Relaxed structures: Fm-3m NaCl(110) on P4mm PbTiO3(100)

3 cells of NaCl(110) on 4 of PbTiO3(100), with [1-10] along [010]; the film is strained by −0.7% and −0.8% in the plane and +0.7% along its normal. The learned potential PET-MAD placed the film on the substrate, for up to three pairs of terminations. DFT then relaxed up to 6 Å on each side of the interface, with the rest of the substrate held and the rest of the film rigid, and the same atoms of each slab alone.

The strained slab of Fm-3m NaCl(110) alone (30 Cl and 30 Na atoms), relaxed in r2SCAN+rVV10:
60
Lattice="3.8953 0 0 0 16.5318 0 0 0 32" pbc="T T F"
Cl 1.963 4.866 7.076
Cl 1.963 10.374 7.074
Cl 1.958 15.886 7.075
Na 1.956 2.112 7.272
Na 1.956 7.622 7.277
Na 1.956 13.132 7.274
Na 0.016 4.866 9.006
Na 0.015 10.377 9.002
Na 0.011 15.887 9.005
Cl 0.012 2.111 9.107
Cl 0.012 7.622 9.109
Cl 0.009 13.131 9.108
Cl 1.96 4.869 11.043
Cl 1.962 10.378 11.043
Cl 1.96 15.888 11.044
Na 1.959 2.116 11.089
Na 1.961 7.628 11.09
Na 1.959 13.137 11.09
Cl 0.013 2.112 13.035
Na 0.013 4.868 13.035
Cl 0.013 7.623 13.035
Na 0.013 10.378 13.035
Cl 0.013 13.133 13.035
Na 0.013 15.889 13.035
Na 1.961 2.112 15.012
Cl 1.961 4.868 15.012
Na 1.961 7.623 15.012
Cl 1.961 10.378 15.012
Na 1.961 13.133 15.012
Cl 1.961 15.889 15.012
Cl 0.013 2.112 16.989
Na 0.013 4.868 16.989
Cl 0.013 7.623 16.989
Na 0.013 10.378 16.989
Cl 0.013 13.133 16.989
Na 0.013 15.889 16.989
Na 1.961 2.112 18.966
Cl 1.961 4.868 18.966
Na 1.961 7.623 18.966
Cl 1.961 10.378 18.966
Na 1.961 13.133 18.966
Cl 1.961 15.889 18.966
Na 0.01 4.868 20.911
Na 0.01 10.379 20.911
Na 0.01 15.889 20.911
Cl 0.014 2.112 20.96
Cl 0.014 7.623 20.96
Cl 0.014 13.133 20.96
Cl 1.959 4.868 22.893
Cl 1.959 10.379 22.893
Cl 1.959 15.889 22.893
Na 1.967 2.114 22.989
Na 1.967 7.625 22.989
Na 1.967 13.135 22.989
Na 0.008 4.87 24.722
Na 0.008 10.38 24.722
Na 0.008 15.891 24.722
Cl 0.018 2.112 24.926
Cl 0.018 7.622 24.926
Cl 0.018 13.133 24.926

The interface (30 Cl, 30 Na, 60 O, 20 Pb and 20 Ti atoms), relaxed in r2SCAN+rVV10:
160
Lattice="3.8953 0 0 0 16.5318 0 0 0 51.2" pbc="T T F"
O 0.003 2.51 6.59
O 0.003 6.643 6.59
O 0.003 10.776 6.59
O 0.003 14.909 6.59
O 1.948 0.468 6.7
O 1.948 4.601 6.7
O 1.948 8.734 6.7
O 1.948 12.867 6.7
Ti 1.946 2.236 6.779
Ti 1.946 6.369 6.779
Ti 1.946 10.502 6.779
Ti 1.946 14.635 6.779
Pb 0 0.076 8.444
Pb 0 4.209 8.444
Pb 0 8.342 8.444
Pb 0 12.475 8.444
O 1.948 2.512 8.588
O 1.948 6.645 8.588
O 1.948 10.778 8.588
O 1.948 14.911 8.588
O 1.946 0.462 10.554
Ti 1.941 2.227 10.574
O 0.001 2.549 10.551
O 1.946 4.594 10.554
Ti 1.941 6.36 10.574
O 0.001 6.682 10.551
O 1.946 8.727 10.554
Ti 1.941 10.492 10.574
O 0.001 10.815 10.551
O 1.946 12.86 10.554
Ti 1.941 14.626 10.574
O 0.001 14.948 10.551
Pb 0 0.016 12.488
O 1.948 2.542 12.488
Pb 0 4.149 12.488
O 1.948 6.676 12.488
Pb 0 8.282 12.488
O 1.948 10.808 12.488
Pb 0 12.415 12.488
O 1.948 14.941 12.488
O 1.948 0.443 14.435
Ti 1.948 2.231 14.435
O 0 2.542 14.435
O 1.948 4.576 14.435
Ti 1.948 6.364 14.435
O 0 6.676 14.435
O 1.948 8.709 14.435
Ti 1.948 10.496 14.435
O 0 10.808 14.435
O 1.948 12.842 14.435
Ti 1.948 14.629 14.435
O 0 14.941 14.435
Pb 0 0.016 16.383
O 1.948 2.542 16.383
Pb 0 4.149 16.383
O 1.948 6.676 16.383
Pb 0 8.282 16.383
O 1.948 10.808 16.383
Pb 0 12.415 16.383
O 1.948 14.941 16.383
O 1.948 0.443 18.331
Ti 1.948 2.231 18.331
O 0 2.542 18.331
O 1.948 4.576 18.331
Ti 1.948 6.364 18.331
O 0 6.676 18.331
O 1.948 8.709 18.331
Ti 1.948 10.496 18.331
O 0 10.808 18.331
O 1.948 12.842 18.331
Ti 1.948 14.629 18.331
O 0 14.941 18.331
O 1.946 2.549 20.243
Pb 0.002 4.149 20.178
O 1.947 6.72 20.227
Pb 0.001 8.31 20.235
O 1.95 10.818 20.294
Pb 0.01 12.358 20.304
O 1.946 14.926 20.312
Pb 0.005 16.467 20.26
O 1.942 4.557 22.115
Ti 1.95 2.264 22.202
O 3.893 2.594 22.193
Ti 1.948 6.343 22.166
O 3.895 6.672 22.19
O 1.957 8.648 22.242
O 1.935 0.473 22.288
Ti 1.963 10.412 22.348
O 0.007 10.806 22.274
O 3.895 15.003 22.314
O 1.936 12.862 22.44
Ti 1.956 14.648 22.391
O 1.943 2.713 24.036
Pb 0.009 4.051 23.971
O 1.943 6.572 24.026
Pb 0.041 0.073 24.069
Pb 3.892 7.891 24.201
O 1.946 10.656 24.215
Pb 0.077 12.222 24.189
O 1.942 15.1 24.241
Na 1.986 9.851 26.636
Na 1.987 15.18 26.684
Cl 1.999 1.398 26.865
Na 1.992 4.183 26.941
Cl 1.988 12.525 26.874
Cl 2.011 7.033 26.952
Na 0.051 1.418 28.747
Cl 0.046 9.778 28.651
Cl 0.045 15.221 28.688
Cl 0.048 4.221 28.772
Na 0.058 7.03 28.803
Na 0.044 12.503 28.785
Na 1.996 9.748 30.697
Na 1.995 15.248 30.707
Cl 1.998 1.471 30.757
Na 1.997 4.222 30.771
Cl 2 6.988 30.777
Cl 1.995 12.493 30.763
Na 0.05 1.473 32.725
Cl 0.05 4.228 32.725
Na 0.05 6.984 32.725
Cl 0.05 9.739 32.725
Na 0.05 12.494 32.725
Cl 0.05 15.25 32.725
Cl 1.997 1.473 34.702
Na 1.997 4.228 34.702
Cl 1.997 6.984 34.702
Na 1.997 9.739 34.702
Cl 1.997 12.494 34.702
Na 1.997 15.25 34.702
Na 0.05 1.473 36.678
Cl 0.05 4.228 36.678
Na 0.05 6.984 36.678
Cl 0.05 9.739 36.678
Na 0.05 12.494 36.678
Cl 0.05 15.25 36.678
Cl 1.997 1.473 38.655
Na 1.997 4.228 38.655
Cl 1.997 6.984 38.655
Na 1.997 9.739 38.655
Cl 1.997 12.494 38.655
Na 1.997 15.25 38.655
Na 0.046 1.474 40.6
Cl 0.051 4.228 40.649
Na 0.046 6.984 40.6
Cl 0.051 9.739 40.649
Na 0.046 12.495 40.6
Cl 0.051 15.249 40.649
Cl 1.996 1.473 42.582
Cl 1.996 6.984 42.582
Cl 1.996 12.495 42.582
Na 2.004 4.23 42.678
Na 2.004 9.741 42.678
Na 2.004 15.252 42.678
Na 0.045 1.475 44.412
Na 0.045 6.986 44.412
Na 0.045 12.496 44.412
Cl 0.055 4.228 44.615
Cl 0.055 9.738 44.615
Cl 0.055 15.249 44.615
